Relaxed structures: amorphous Zr60Nb40 oxide

A learned potential made each cell by melting and quenching, and DFT then relaxed it at 0 K.

A cell of the glass, with its volume free (Nb12O66Zr18), relaxed in r2SCAN+rVV10:
96
Lattice="10.6998 0 0 0 10.6998 0 0 0 10.6998" pbc="T T T"
O 9.463 1.815 0.134
O 6.774 2.504 0.089
Nb 5.189 3.64 0.377
O 6.122 5.303 0.368
O 1.475 1.597 0.576
Nb 10.531 5.839 0.733
O 1.494 6.822 0.869
O 9.632 7.742 0.864
O 0.609 3.941 1.035
O 3.383 4.112 1.011
Zr 5.778 7.248 1.012
O 1.783 9.768 1.267
Nb 5.411 10.473 1.47
O 3.84 0.928 1.675
Nb 10.353 2.425 1.71
O 4.293 8.893 1.679
O 6.75 8.952 1.763
Nb 10.485 9.227 1.815
O 5.496 3.333 2.179
Zr 2.682 7.792 2.158
O 4.304 6.343 2.34
O 10.571 0.49 2.384
Nb 2.119 0.763 2.407
O 9.059 3.488 2.41
O 10.157 5.769 2.532
O 7.367 6.525 2.497
O 6.378 0.764 2.692
O 1.327 2.342 3.001
Zr 3.852 4.485 3.179
O 0.909 8.541 3.157
O 9.097 9.417 3.165
Nb 8.466 5.225 3.439
Zr 7.428 8.262 3.67
O 2.028 4.861 3.775
O 7.017 4.236 3.917
O 2.878 0.034 4.022
O 8.448 1.584 4.046
Zr 6.393 2.26 4.051
O 4.217 2.614 4.151
O 2.87 7.703 4.182
O 5.726 8.127 4.596
Nb 9.298 0.132 4.669
O 8.516 6.821 4.745
O 9.556 4.406 4.956
O 0.465 0.247 5.054
O 4.591 5.047 5.142
Zr 1.834 9.192 5.25
O 7.816 9.667 5.256
O 5.536 0.848 5.445
Zr 1.044 4.299 5.404
Zr 4.343 7.051 5.417
Nb 3.706 1.387 5.555
O 2.011 2.559 5.736
O 0.098 8.437 5.856
O 7.26 2.952 6.027
O 9.125 0.698 6.546
O 3.181 8.371 6.526
O 2.597 0.175 6.566
O 2.458 5.326 6.586
Zr 9.426 7.272 6.608
Nb 8.691 3.81 6.675
O 0.104 5.725 6.75
O 10.474 3.052 6.833
Zr 0.665 1.2 6.966
O 4.217 2.386 7.182
Zr 7.32 10.346 7.19
O 8.106 5.538 7.337
Zr 4.396 4.536 7.371
O 4.88 6.596 7.399
O 8.195 8.534 7.63
O 5.432 9.769 7.802
O 6.59 1.387 8.172
Nb 1.415 5.971 8.222
O 0.387 10.34 8.195
Zr 4.075 8.319 8.457
O 8.477 3.25 8.616
Zr 4.662 0.907 8.714
O 10.208 7.254 8.687
O 1.581 1.886 8.777
O 5.777 4.303 8.825
O 2.977 4.698 8.846
O 2.17 7.511 8.769
O 8.272 10.554 9.149
O 3.266 10.157 9.295
Zr 7.426 5.471 9.357
Nb 7.956 1.74 9.611
O 0.669 4.934 9.612
Zr 9.041 8.603 9.591
Zr 1.387 0.038 9.841
O 4.064 2.41 9.972
O 7.372 7.393 10.004
Zr 2.055 3.38 10.211
O 4.625 7.514 10.159
O 5.753 0.14 10.421
O 8.94 5.216 10.622
O 10.346 9.889 10.667

A cell of the glass, with its volume free (Nb12O66Zr18), relaxed in r2SCAN+rVV10:
96
Lattice="10.7019 0 0 0 10.7019 0 0 0 10.7019" pbc="T T T"
O 2.448 10.115 0.074
Nb 7.177 0.174 0.39
O 10.196 4.039 0.392
Zr 0.136 10.171 0.568
Zr 0.769 6.066 0.76
O 1.997 4.366 0.894
O 5.299 5.43 0.997
O 2.883 1.866 1.092
Nb 2.766 8.543 1.101
Zr 0.841 2.62 1.245
O 8.986 10.33 1.337
O 8.328 7.592 1.369
O 4.569 8.646 1.405
O 7.597 3.753 1.525
O 0.763 8.425 1.524
O 2.666 6.613 1.84
Zr 7.109 6.023 1.96
O 0.898 0.613 2.137
Zr 3.603 4.836 2.057
O 6.691 10.058 2.053
O 9.794 2.384 2.439
O 10.435 5.616 2.444
O 4.696 3.228 2.935
Zr 8.301 8.999 2.919
Zr 2.746 0.994 3.047
O 6.315 7.493 3.019
O 2.777 9.435 3.051
O 4.794 0.553 3.168
O 1.65 2.831 3.21
Nb 8.353 3.273 3.208
Zr 5.18 9.199 3.318
O 7.906 5.134 3.595
O 10.114 9.462 3.662
O 7.139 1.973 3.758
O 3.769 5.418 4.048
O 0.858 7.109 4.108
Nb 1.081 8.954 4.166
Nb 5.293 2.133 4.294
Nb 10.034 5.872 4.312
Zr 0.122 1.994 4.453
O 9.759 3.852 4.493
O 8.776 7.298 4.473
O 7.057 9.421 4.55
O 1.519 0.529 4.761
O 9.201 0.964 4.769
O 3.555 1.768 4.943
O 4.257 9.284 5.272
O 5.733 3.797 5.461
Nb 4.401 5.385 5.775
O 5.698 6.699 5.801
O 5.826 0.767 5.931
O 1.058 9.038 5.957
Zr 7.898 0.306 6.066
O 0.018 5.654 6.064
Zr 7.622 7.633 6.184
O 8.968 9.235 6.235
O 0.544 2.468 6.44
O 7.813 2.423 6.646
O 3.228 3.55 6.595
O 8.014 5.435 6.567
Zr 2.417 1.588 6.652
O 3.076 6.133 6.923
Nb 4.87 9.921 6.859
Nb 7.004 3.977 7.024
O 6.553 9.228 7.196
Zr 10.455 9.389 7.588
O 5.237 4.793 7.721
O 1.052 0.243 7.778
O 9.167 0.51 7.798
O 3.905 0.637 7.839
O 8.875 7.367 7.905
O 0.849 7.588 7.938
Zr 10.331 5.745 8.005
O 3.743 8.681 8.022
Zr 10.53 1.853 8.34
Nb 2.621 7.283 8.445
Zr 3.093 4.195 8.464
O 9.576 3.799 8.613
O 2.082 2.397 8.711
O 1.41 5.272 8.866
O 6.991 3.917 9.019
O 6.428 7.021 9.089
O 3.903 5.987 9.452
Nb 5.742 5.451 9.639
O 10.001 9.176 9.651
O 4.331 3.26 9.79
Zr 8.414 7.696 9.913
O 7.346 9.512 9.947
Zr 3.632 1.38 10
O 10.068 6.488 10.049
O 2.075 7.495 10.269
O 0.213 1.389 10.351
Nb 8.494 3.699 10.392
O 8.145 1.859 10.465
O 5.461 0.746 10.587
O 7.677 5.59 10.621

A cell of the glass, with its volume free (Nb12O66Zr18), relaxed in r2SCAN+rVV10:
96
Lattice="10.7171 0 0 0 10.7171 0 0 0 10.7171" pbc="T T T"
O 10.576 6.385 0.155
Zr 2.478 2.917 0.259
O 2.603 7.473 0.3
O 0.392 3.557 0.408
O 8.622 4.911 0.842
O 10.017 0.389 1.105
O 5.317 8.954 1.081
Zr 8.846 9.459 1.176
O 2.483 4.744 1.265
O 7.798 7.313 1.31
O 5.875 0.937 1.399
O 0.027 8.695 1.548
O 1.589 1.702 1.696
O 4.066 2.894 1.737
Zr 0.254 5.092 1.678
O 4.425 6.655 1.912
Zr 1.404 10.346 1.873
O 6.104 4.722 2.064
O 3.496 10.666 2.19
Nb 7.77 5.61 2.342
Nb 4.196 4.766 2.407
O 2.294 8.598 2.837
Zr 4.323 8.833 2.856
O 7.911 9.517 2.891
Zr 4.768 1.367 3.11
O 9.494 5.915 3.143
O 0.038 3.695 3.241
O 1.178 6.168 3.278
O 0.69 0.124 3.737
Zr 1.127 2.127 3.931
O 7.938 4.027 3.981
O 3.439 5.1 4.036
O 6.769 6.6 3.954
O 5.26 10.189 4.007
O 6.783 1.427 4.15
O 3.108 1.887 4.249
O 5.2 3.354 4.202
Nb 2.163 7.388 4.383
O 3.975 7.696 4.561
Zr 7.342 10.224 4.565
Zr 10.632 5.191 4.801
Nb 6.922 3.071 5.119
O 1.167 8.786 5.173
O 9.14 10.617 5.232
O 1.542 3.736 5.339
Zr 3.579 3.561 5.552
Nb 7.165 6.725 5.708
O 0.421 1.517 5.798
O 6.863 8.65 5.833
Nb 0.196 10.287 5.771
O 8.957 6.209 5.888
O 1.34 6.335 5.868
O 9.999 3.9 6.249
O 6.907 4.785 6.387
O 7.908 2.348 6.626
O 5.261 2.794 6.861
O 3.822 5.071 6.861
O 9.832 9.026 7.03
O 2.796 2.28 7.108
O 5.755 6.761 7.11
O 3.469 8.207 7.362
O 1.306 10.474 7.379
Zr 0.825 2.881 7.452
Nb 8.636 4.402 7.483
Zr 5.46 8.784 7.491
O 4.307 10.65 7.451
Zr 2.347 6.304 7.737
O 7.269 10.535 7.652
Nb 4.264 1.752 8.212
O 1.344 4.659 8.164
Zr 5.337 4.885 8.288
Nb 8.684 9.419 8.377
O 9.643 2.976 8.498
O 9.176 5.775 8.538
Nb 7.81 1.683 8.605
O 7.171 3.743 8.646
O 7.405 8.016 8.561
Zr 2.613 9.709 8.568
O 1.307 7.888 8.7
O 9.44 0.491 8.843
O 6.017 1.328 9.206
O 3.849 6.075 9.191
O 1.321 2.006 9.381
O 4.075 3.344 9.371
O 4.819 8.942 9.439
O 3.753 0.655 9.877
O 6.279 6.049 9.933
O 9.459 8.488 10.005
Zr 8.305 6.617 10.14
Zr 10.215 1.864 10.445
O 8.222 2.087 10.387
O 7.395 10.071 10.432
O 1.549 9.869 10.462
Nb 0.907 7.958 10.586
Zr 4.699 7.207 10.666
Nb 5.576 10.607 10.684

A cell of the glass, with its volume free (Nb12O66Zr18), relaxed in r2SCAN+rVV10:
96
Lattice="10.6338 0 0 0 10.6338 0 0 0 10.6338" pbc="T T T"
O 2.429 8.028 0.027
O 8.25 1.304 0.075
Zr 3.721 1.372 0.143
O 7.173 3.817 0.125
O 0.126 5.071 0.203
Zr 8.763 4.974 0.332
O 8.817 7.015 0.435
O 5.11 2.713 0.64
Zr 0.967 3.164 0.698
O 2.699 10.393 1.005
O 0.023 9.459 1.274
O 0.594 1.285 1.509
O 9.547 3.222 1.535
Zr 4.077 4.469 1.459
O 2.634 6.135 1.521
Zr 3.793 7.948 1.484
O 2.876 2.659 1.791
Zr 9.241 1.099 1.868
O 5.126 6.337 2.077
Zr 9.32 8.092 2.093
O 8.026 9.988 2.191
O 0.291 6.96 2.273
O 8.244 5.297 2.403
O 5.02 9.287 2.541
Nb 1.531 10.287 2.64
O 5.688 4.009 2.825
O 0.861 4.147 2.786
O 2.327 8.621 2.945
O 7.25 7.594 2.99
Nb 6.49 5.752 3.293
Nb 1.475 5.966 3.338
Nb 6.615 9.466 3.335
O 8.21 2.114 3.359
O 3.131 4.749 3.471
O 10.412 10.623 3.542
Zr 9.387 3.907 3.573
O 2.373 0.824 3.828
Zr 2.317 2.944 4.028
O 6.319 0.484 4.238
Zr 6.345 2.585 4.228
O 9.387 8.337 4.2
O 0.148 2.404 4.409
O 10.305 5.564 4.408
O 7.424 4.326 4.661
O 5.44 6.409 4.779
O 4.303 2.759 4.949
O 1.757 6.501 5.134
O 6.767 8.85 5.293
Nb 10.463 0.773 5.376
O 1.643 3.877 5.807
O 8.728 0.443 5.857
Nb 8.85 7.808 5.877
O 3.849 8.471 6.007
O 1.035 10.112 5.989
O 6.56 2.208 6.232
O 7.589 6.477 6.182
Nb 5.44 7.624 6.237
Nb 0.55 5.355 6.271
O 9.535 4.253 6.362
Zr 6.794 0.057 6.541
O 4.773 0.495 6.555
Zr 2.915 10.2 6.79
O 2.682 1.642 6.91
Nb 4.565 2.48 6.916
O 10.195 7.045 6.942
O 10.63 1.762 7.149
Zr 7.733 4.526 7.164
O 5.631 4.226 7.287
O 8.455 8.915 7.335
O 5.832 9.136 7.702
O 3.335 3.808 7.806
O 5.5 6.643 7.804
Zr 1.442 2.932 8.096
O 0.877 4.958 8.122
O 7.239 0.536 8.487
O 7.814 2.956 8.505
O 2.969 6.428 8.521
Nb 4.386 5.273 8.591
Zr 9.287 1.313 8.687
O 2.708 9.961 8.688
O 4.99 2.048 8.824
O 8.4 5.699 8.832
Zr 9.079 7.647 8.99
O 10.236 10.301 9.165
O 0.346 7.752 9.454
O 10.463 2.732 9.565
Nb 6.123 9.476 9.566
O 2.107 1.822 9.754
Nb 6.632 2.215 9.989
O 7.787 8.923 9.959
Zr 1.665 6.199 10.11
Zr 1.239 9.589 10.071
O 4.933 5.272 10.322
O 2.53 4.291 10.405
O 5.068 8.329 10.527
O 5.61 0.37 10.618
